Relaxed structures: P63/mmc Hf(0001) on F-43m CdS(111)A

7 cells of Hf(0001) on 4 of CdS(111)A, with [1-540] along [10-1]; the film is strained by −1.6% and −1.6% in the plane and +0.6% along its normal. The learned potential PET-MAD placed the film on the substrate, for up to three pairs of terminations. DFT then relaxed up to 6 Å on each side of the interface, with the rest of the substrate held and the rest of the film rigid, and the same atoms of each slab alone.

The interface (Cd28Hf35S28), relaxed in r2SCAN+rVV10:
91
Lattice="8.2902 0 0 -4.1451 7.1795 0 0 0 48" pbc="T T F"
Cd 2.061 1.176 7.374
S 2.071 5.981 8.19
S 4.052 2.338 8.34
S 0.082 2.338 8.36
S -2.072 6.07 8.368
Cd 6.21 3.574 8.991
Cd 2.069 3.78 9.296
Cd 0.167 7.077 9.302
Cd 3.975 7.074 9.307
S 6.218 3.588 11.603
S 2.072 3.595 11.804
S 0.005 7.177 11.809
S 4.141 7.179 11.812
Cd 2.072 1.197 12.587
Cd 6.218 1.197 12.587
Cd 0 4.786 12.587
Cd 4.145 4.786 12.587
S 2.072 1.197 15.126
S 6.218 1.197 15.126
S 0 4.786 15.126
S 4.145 4.786 15.126
Cd 0 2.393 15.972
Cd 4.145 2.393 15.972
Cd -2.073 5.983 15.972
Cd 2.072 5.983 15.972
S 0 2.393 18.51
S 4.145 2.393 18.51
S -2.073 5.983 18.51
S 2.072 5.983 18.51
Cd 0 0 19.356
Cd 4.145 0 19.356
Cd -2.073 3.59 19.356
Cd 2.072 3.59 19.356
S 0 0 21.895
S 4.145 0 21.895
S -2.073 3.59 21.895
S 2.072 3.59 21.895
Cd 2.072 1.197 22.741
Cd 6.218 1.197 22.741
Cd 0 4.786 22.741
Cd 4.145 4.786 22.741
S 2.088 1.198 25.272
S 6.104 1.282 25.291
S 0.002 4.623 25.287
S 4.313 4.854 25.29
Cd 2.093 5.975 25.98
Cd -0.019 2.216 26.256
Cd 4.034 2.507 26.25
Cd -1.878 6.044 26.253
Cd 5.728 0.492 28.234
Cd 0.884 4.681 28.235
Cd 3.821 5.555 28.234
S 0.238 1.484 28.755
S 3.298 2.639 28.757
S -1.374 6.586 28.766
S -2.044 3.572 28.856
Hf 3.898 0.851 30.579
Hf 6.828 1.846 30.643
Hf 1.487 2.898 30.571
Hf 4.464 3.928 30.642
Hf -0.84 4.935 30.648
Hf -3.226 6.972 30.571
Hf 2.104 5.966 30.746
Hf 2.118 1.174 33.039
Hf 7.486 0.157 33.105
Hf 5.086 2.187 33.094
Hf -0.243 3.236 33.094
Hf 2.692 4.219 33.106
Hf -2.638 5.287 33.089
Hf 0.324 6.336 33.108
Hf 3.897 0.84 35.669
Hf 6.858 1.866 35.669
Hf 1.529 2.891 35.669
Hf 4.489 3.917 35.669
Hf -0.84 4.943 35.669
Hf 2.121 5.968 35.669
Hf -3.209 6.994 35.669
Hf 7.449 0.152 38.24
Hf 2.119 1.178 38.24
Hf 5.08 2.204 38.24
Hf -0.249 3.229 38.24
Hf 2.712 4.255 38.24
Hf -2.618 5.281 38.24
Hf 0.343 6.306 38.24
Hf 3.897 0.835 40.684
Hf 6.858 1.86 40.684
Hf 1.528 2.886 40.684
Hf 4.489 3.911 40.684
Hf -0.84 4.937 40.684
Hf 2.12 5.963 40.684
Hf -3.209 6.988 40.684

The strained slab of P63/mmc Hf(0001) alone (Hf35), relaxed in r2SCAN+rVV10:
35
Lattice="8.2902 0 0 -4.1451 7.1795 0 0 0 23.04" pbc="T T F"
Hf 3.861 0.85 6.535
Hf 6.822 1.876 6.536
Hf 1.492 2.902 6.535
Hf 4.453 3.927 6.536
Hf -0.876 4.953 6.535
Hf 2.085 5.979 6.535
Hf -3.245 7.004 6.535
Hf 7.442 0.172 8.923
Hf 2.113 1.198 8.923
Hf 5.074 2.223 8.923
Hf -0.256 3.249 8.923
Hf 2.705 4.274 8.923
Hf -2.624 5.3 8.923
Hf 0.336 6.326 8.923
Hf 3.893 0.832 11.52
Hf 6.854 1.857 11.52
Hf 1.525 2.883 11.52
Hf 4.486 3.908 11.52
Hf -0.844 4.934 11.52
Hf 2.117 5.96 11.52
Hf -3.212 6.985 11.52
Hf 7.445 0.144 14.09
Hf 2.116 1.17 14.09
Hf 5.077 2.195 14.09
Hf -0.253 3.221 14.09
Hf 2.708 4.247 14.09
Hf -2.622 5.272 14.09
Hf 0.339 6.298 14.09
Hf 3.893 0.826 16.535
Hf 6.854 1.852 16.535
Hf 1.524 2.877 16.535
Hf 4.485 3.903 16.535
Hf -0.844 4.929 16.535
Hf 2.116 5.954 16.535
Hf -3.213 6.98 16.535

The interface (Cd28Hf35S28), relaxed in r2SCAN+rVV10:
91
Lattice="8.2902 0 0 -4.1451 7.1795 0 0 0 48" pbc="T T F"
S 4.142 2.344 6.929
S -2.031 6.013 6.932
S 2.023 6.007 6.93
Cd 4.143 0.003 7.883
Cd 2.458 3.814 7.925
Cd 5.827 3.816 7.919
Cd 4.139 6.735 7.921
S -0.002 0.014 10.412
S 4.142 0 10.448
S -2.066 3.585 10.412
S 2.059 3.585 10.415
Cd 2.086 1.189 11.254
Cd 6.199 1.188 11.253
Cd -0.005 4.804 11.254
Cd 4.142 4.788 11.273
S 2.072 1.197 13.795
S 6.218 1.197 13.795
S 0 4.786 13.795
S 4.145 4.786 13.795
Cd 0 2.393 14.642
Cd 4.145 2.393 14.642
Cd -2.073 5.983 14.642
Cd 2.072 5.983 14.642
S 0 2.393 17.18
S 4.145 2.393 17.18
S -2.073 5.983 17.18
S 2.072 5.983 17.18
Cd 0 0 18.026
Cd 4.145 0 18.026
Cd -2.073 3.59 18.026
Cd 2.072 3.59 18.026
S 0 0 20.564
S 4.145 0 20.564
S -2.073 3.59 20.564
S 2.072 3.59 20.564
Cd 2.072 1.197 21.41
Cd 6.218 1.197 21.41
Cd 0 4.786 21.41
Cd 4.145 4.786 21.41
S 2.072 1.197 23.949
S 6.218 1.197 23.949
S 0 4.786 23.949
S 4.145 4.786 23.949
Cd 0.01 2.393 24.786
Cd 4.146 2.392 24.764
Cd -2.074 5.973 24.781
Cd 2.068 5.988 24.784
S -0.194 2.33 27.274
S 2.23 5.852 27.271
S -2.026 6.202 27.263
S 4.16 2.41 27.492
Cd 1.89 3.41 28.228
Cd -2.127 3.868 28.229
Cd 0.261 7.12 28.24
Cd -4.14 7.177 28.457
S 0.005 4.785 29.689
Hf 4.157 2.409 30.158
Hf 6.479 0.354 31.024
Hf 1.185 1.406 31.013
Hf 4.755 5.474 31.032
Hf -1.328 3.395 31.224
Hf 1.888 4.356 31.215
Hf -0.568 6.654 31.196
Hf 8.271 0.029 33.452
Hf 2.924 1.156 33.485
Hf 5.822 1.999 33.507
Hf 3.653 4.104 33.523
Hf 1.202 6.158 33.547
Hf 0.553 3.073 33.562
Hf -1.789 5.211 33.565
Hf 6.5 0.363 36.08
Hf 1.171 1.389 36.08
Hf 4.131 2.415 36.08
Hf -1.198 3.44 36.08
Hf 1.763 4.466 36.08
Hf 4.723 5.492 36.08
Hf -0.606 6.517 36.08
Hf -0.011 0.018 38.651
Hf 2.95 1.044 38.651
Hf 5.91 2.07 38.651
Hf 0.581 3.095 38.651
Hf 3.542 4.121 38.651
Hf -1.788 5.147 38.651
Hf 1.173 6.172 38.651
Hf 6.504 0.36 41.095
Hf 1.175 1.386 41.095
Hf 4.136 2.411 41.095
Hf -1.194 3.437 41.095
Hf 1.767 4.463 41.095
Hf 4.728 5.488 41.095
Hf -0.602 6.514 41.095
